Relaxed surfaces of Ba6HfCsRu4O18 (P-3m1)

Miller indices refer to the conventional cell with roughly a = 5.8 Å, c = 16.5 Å. A slab's termination, or an adsorbate's site, needn't be the most stable one. Unless it was free, the lattice is the bulk crystal's, which may come from another functional.

A (02-21) slab (30 Ba, 5 Cs, 5 Hf, 90 O and 20 Ru atoms, net moment 5.3 μB), relaxed in r2SCAN+rVV10 with the first 89 atoms held:
150
Lattice="5.7972 0 0 -2.8986 33.1721 0 0 0 32.1321" pbc="T T F"
Ru 2.899 22.353 12.424
O 1.342 13.874 12.813
O 4.456 13.874 12.813
Ru 2.899 19.701 12.83
Ba 0 30.273 12.904
O 2.899 30.489 12.997
O -1.512 23.378 13.077
O 1.512 23.378 13.077
Ba 0 6.536 13.153
O 2.899 6.809 13.185
O 0 16.316 13.314
Ba 2.899 16.127 13.377
O -1.478 32.91 13.364
O 1.478 32.91 13.364
Cs 0 25.829 13.585
Ba 0 2.358 13.792
O -1.478 18.748 13.805
O 1.478 18.748 13.805
O 2.899 2.17 13.855
O 0 11.677 13.985
Ba 2.899 11.95 14.017
O -1.512 28.279 14.093
O 1.512 28.279 14.093
O 2.899 21.169 14.172
Ba 0 21.385 14.265
Ru 2.899 31.956 14.34
O 1.557 4.611 14.357
O 4.24 4.611 14.357
Ru 2.899 29.305 14.745
Hf 0 17.726 14.825
Ru 2.899 6.147 14.905
Ru 2.899 3.495 15.311
O -1.557 30.84 15.294
O 1.557 30.84 15.294
Ba 0 14.066 15.386
O 2.899 14.283 15.478
O 1.512 7.172 15.558
O 4.285 7.172 15.558
Ba 2.899 23.502 15.634
O 0 23.775 15.666
O 0 0.11 15.796
O 1.478 16.704 15.845
O 4.319 16.704 15.845
Ba 0 33.093 15.858
Cs 0 9.623 16.066
O 1.478 2.542 16.287
O 4.319 2.542 16.287
O 0 19.136 16.336
Ba 2.899 19.324 16.274
O 2.899 28.643 16.466
Ba 0 28.916 16.498
O 1.512 12.073 16.574
O 4.285 12.073 16.574
O 2.899 4.963 16.654
Ba 0 5.179 16.746
Ru 2.899 15.75 16.821
O -1.342 21.577 16.838
O 1.342 21.577 16.838
Ru 2.899 13.099 17.227
Hf 0 1.52 17.307
Ru 0 23.113 17.387
O 1.557 14.634 17.775
O 4.24 14.634 17.775
Ru 0 20.461 17.793
Ba 2.899 31.032 17.867
O -1.386 24.138 18.039
O 1.386 24.138 18.039
O 0 31.249 17.96
Ba 2.899 7.296 18.115
O 0 7.569 18.147
O 1.478 0.497 18.327
O 4.319 0.497 18.327
Ba 0 16.887 18.34
O 2.899 17.076 18.277
Cs 2.899 26.589 18.547
O 0 2.93 18.818
Ba 2.899 3.118 18.755
O -1.42 19.508 18.768
O 1.42 19.508 18.768
O 2.899 12.437 18.948
Ba 0 12.709 18.979
O 0 21.929 19.135
O -1.386 29.039 19.055
O 1.386 29.039 19.055
Ba 2.899 22.145 19.228
O 1.342 5.371 19.319
O 4.456 5.371 19.319
Ru 0 32.716 19.302
Ru 0 30.065 19.708
O 0 5.93 8.094
Ba 2.899 5.53 8.371
O 1.323 3.809 9.501
O 4.474 3.809 9.501
Ru 0 5.363 9.82
Hf 2.899 16.95 10.033
Ru 0 2.756 10.498
O 1.412 6.394 10.472
O 4.385 6.394 10.472
Ba 2.899 13.24 10.636
O 0 13.553 10.565
O 1.419 16.006 10.722
O 4.378 16.006 10.722
O 2.899 23.052 10.728
Cs 2.899 8.85 11.017
Ba 0 22.773 10.954
O 2.899 18.421 11.215
O 1.429 1.775 11.383
O 4.369 1.775 11.383
Ba 0 18.638 11.515
O 0 4.211 11.714
O 1.46 11.329 11.671
O 4.337 11.329 11.671
Ba 2.899 4.399 11.769
Ru 0 14.987 11.811
O -1.51 20.826 11.895
O 1.51 20.826 11.895
Ru 0 12.301 12.251
Hf 2.899 0.872 12.44
Hf 2.899 18.541 19.806
Ru 0 6.938 19.906
O -1.384 31.592 20.199
O 1.384 31.592 20.199
Ba 2.899 14.868 20.283
Ru 0 4.205 20.366
O 1.458 7.874 20.448
O 4.339 7.874 20.448
O 0 15.059 20.478
O 2.899 0.818 20.603
Ba 0 0.92 20.766
O -1.436 17.473 20.796
O 1.436 17.473 20.796
Cs 2.899 10.329 21.066
Ba 0 19.881 21.138
O 1.389 3.312 21.156
O 4.408 3.312 21.156
Ba 2.899 29.71 21.174
O 2.899 19.952 21.256
O 0 29.381 21.414
Ba 2.899 5.6 21.532
O 0 5.733 21.572
O 1.399 12.907 21.608
O 4.398 12.907 21.608
Ru 0 16.55 21.845
Ru 0 13.955 22.271
O 1.405 15.467 22.782
O 4.393 15.467 22.782
Ba 2.899 17.643 23.083
O 0 17.997 23.051
Ba 2.899 13.479 23.681
O 0 13.258 23.963

A (11-21) slab (24 Ba, 4 Cs, 4 Hf, 72 O and 16 Ru atoms, net moment 2.8 μB), relaxed in r2SCAN+rVV10 with the first 53 atoms held:
120
Lattice="10.041 0 0 5.0205 16.6493 0 0 0 29.7108" pbc="T T F"
O 2.448 2.711 12.505
Ba 11.714 10.138 12.456
Ru 8.367 10.778 12.569
O 7.469 2.673 12.717
Ba 5.02 11.995 12.784
O 9.917 12.191 12.819
O 10.914 5.017 12.958
Ru 8.367 13.42 13.036
O 5.894 4.995 13.082
Ba 11.714 14.3 13.191
O 6.728 14.493 13.225
Hf 5.02 15.64 13.428
O 8.334 0.138 13.631
Ba 3.347 0.331 13.665
Ru 6.694 1.211 13.821
O 9.168 9.636 13.775
O 4.147 9.614 13.899
O 5.145 2.44 14.038
Ba 10.041 2.636 14.073
O 7.593 11.958 14.14
Ru 6.694 3.852 14.288
Ba 3.347 4.493 14.401
O 8.295 4.753 14.447
O 12.613 11.92 14.352
O 9.187 14.246 14.624
O 14.208 14.235 14.681
Cs 10.041 7.063 14.855
O 10.895 16.54 15.03
O 5.874 16.53 15.087
O 11.787 9.373 15.264
Ba 6.694 9.633 15.31
O 7.469 2.206 15.359
Ru 3.347 10.274 15.423
O 2.448 2.169 15.571
Ba 10.041 11.49 15.638
O 4.896 11.686 15.673
O 5.894 4.512 15.812
O 10.914 4.49 15.936
Ru 13.388 12.915 15.89
Ba 6.694 13.795 16.046
O 11.748 13.988 16.08
Hf 10.041 15.135 16.283
O 8.334 16.282 16.485
Ba 13.388 16.476 16.52
O 4.147 9.131 16.629
Ru 1.673 0.706 16.675
O 9.168 9.109 16.753
O 10.165 1.935 16.892
Ba 5.02 2.132 16.927
O 12.613 11.453 16.994
Ru 1.673 3.348 17.142
O 7.593 11.415 17.206
Ba 8.367 3.988 17.255
O 4.486 10.011 8.152
Cs 2.487 6.827 8.831
O 12.702 12.322 8.918
Ru 3.208 10.593 9.238
O 9.133 14.869 9.22
O 6.029 1.045 9.704
O 11.823 9.622 9.689
Ba 6.53 10.683 9.812
O 5.076 13 9.844
O 2.414 3.101 9.893
Ba 10.181 12.673 10.038
O 10.659 5.501 10.301
Ru 13.434 13.586 10.31
O 11.818 14.842 10.424
Ba 6.875 14.879 10.437
Hf 10.104 16.115 10.39
O 4.153 10.235 10.809
O 3.362 0.585 10.877
Ba 8.255 0.714 10.891
Ru 1.732 1.745 11.013
O 9.114 10.187 10.983
Ba 4.868 2.882 11.173
O 10.119 2.932 11.25
Ru 1.613 4.364 11.342
O 3.222 5.29 11.471
O 7.589 12.436 11.452
O 12.539 12.472 11.515
O 14.245 14.764 11.747
Ba 8.582 4.986 11.796
O 9.219 14.727 11.948
O 0.848 0.343 12.071
Cs 4.925 7.58 12.08
O 5.901 0.321 12.333
O 6.739 9.87 12.37
O 3.306 4.254 17.346
O 4.182 13.787 17.378
O 9.209 13.759 17.583
Cs 5.168 6.543 17.816
O 5.86 16.028 17.757
Ba 11.432 9.109 17.918
O 6.736 8.846 18.002
O 10.858 16.011 17.973
O 7.54 1.64 18.25
O 2.455 1.7 18.272
Ru 8.317 9.666 18.386
Ba 5.135 11.183 18.535
O 9.917 11.245 18.612
O 10.974 3.941 18.73
Ru 8.301 12.331 18.697
Ba 11.836 13.392 18.812
O 5.909 3.817 18.872
O 6.773 13.508 18.901
Hf 4.967 14.646 19.315
Ba 8.211 15.907 19.262
O 13.289 15.869 19.274
Ru 6.675 0.449 19.419
O 9.296 8.536 19.357
Ba 9.913 1.466 19.699
O 7.515 10.907 19.732
O 5.005 1.203 19.842
Ba 3.452 3.458 19.896
O 4.032 13.068 19.995
O 8.304 4.084 20.156
Ru 6.767 3.246 20.387
O 5.949 15.886 20.473
O 7.427 1.56 20.84
O 5.695 3.846 21.622

A (01-11) slab (18 Ba, 3 Cs, 3 Hf, 54 O and 12 Ru atoms, net moment 3 μB), relaxed in r2SCAN+rVV10 with the first 35 atoms held:
90
Lattice="5.7972 0 0 -2.8986 17.1465 0 0 0 30.8689" pbc="T T F"
Hf 2.899 1.47 13.034
Ba 0 7.302 12.998
O 2.899 7.577 12.99
O 0 12.51 13.078
Ba 2.899 12.784 13.07
Ba 0 15.077 14.118
O 1.42 0.606 14.191
O 4.377 0.606 14.191
Ba 0 3.261 14.236
O 2.899 15.304 14.179
O 2.899 3.084 14.325
O 1.557 5.572 14.468
O 4.24 5.572 14.468
Ru 2.899 7.171 14.789
O 1.512 8.28 15.286
O 4.285 8.28 15.286
Ru 2.899 16.95 15.295
Cs 0 10.778 15.434
Ru 2.899 4.606 15.574
O -1.512 13.277 15.583
O 1.512 13.277 15.583
Ru 2.899 14.386 16.08
O -1.557 15.984 16.4
O 1.557 15.984 16.4
O 0 1.326 16.544
Ba 2.899 1.149 16.633
O 1.478 3.804 16.677
O 4.319 3.804 16.677
O 2.899 6.252 16.69
Ba 0 6.48 16.751
Hf 0 2.94 17.835
Ba 2.899 8.772 17.799
O 0 9.047 17.791
O 2.899 13.98 17.878
Ba 0 14.254 17.87
O 0 6.09 8.186
Hf 0 0.041 8.411
Ba 2.899 5.917 8.467
O -1.417 16.324 9.191
O 1.417 16.324 9.191
O 0 1.674 9.354
O 0 13.864 9.404
Ba 2.899 13.587 9.52
Ba 2.899 1.881 9.633
O 1.415 4.115 9.652
O 4.382 4.115 9.652
Ru 0 5.631 9.952
Ru 0 15.478 10.407
O 1.39 6.778 10.451
O 4.408 6.778 10.451
Cs 2.899 9.32 10.638
Ru 0 3.214 10.737
O -1.459 11.833 10.839
O 1.459 11.833 10.839
Ru 0 12.884 11.264
O -1.355 14.521 11.552
O 1.355 14.521 11.552
O 0 17.045 11.652
O 1.42 2.336 11.857
O 4.378 2.336 11.857
O 0 4.819 11.917
Ba 2.899 16.797 11.925
Ba 2.899 5.013 12.018
Ba 2.899 16.592 18.889
O 1.469 2.029 18.96
O 4.328 2.029 18.96
O 0 16.693 18.971
O 0 4.533 19.096
Ba 2.899 4.672 19.152
O 1.329 7.112 19.26
O 4.468 7.112 19.26
Ru 0 8.72 19.625
O -1.46 9.701 20.026
O 1.46 9.701 20.026
Ru 2.899 1.26 20.133
Cs 2.899 12.236 20.304
Ru 0 6.063 20.444
O -1.405 14.763 20.456
O 1.405 14.763 20.456
Ru 0 15.901 20.923
O 1.504 0.329 21.175
O 4.293 0.329 21.175
O 2.899 2.743 21.18
Ba 0 2.865 21.355
O 1.386 5.274 21.366
O 4.411 5.274 21.366
Ba 2.899 7.592 21.432
O 0 7.733 21.436
Ba 2.899 15.723 22.418
O 0 15.514 22.714
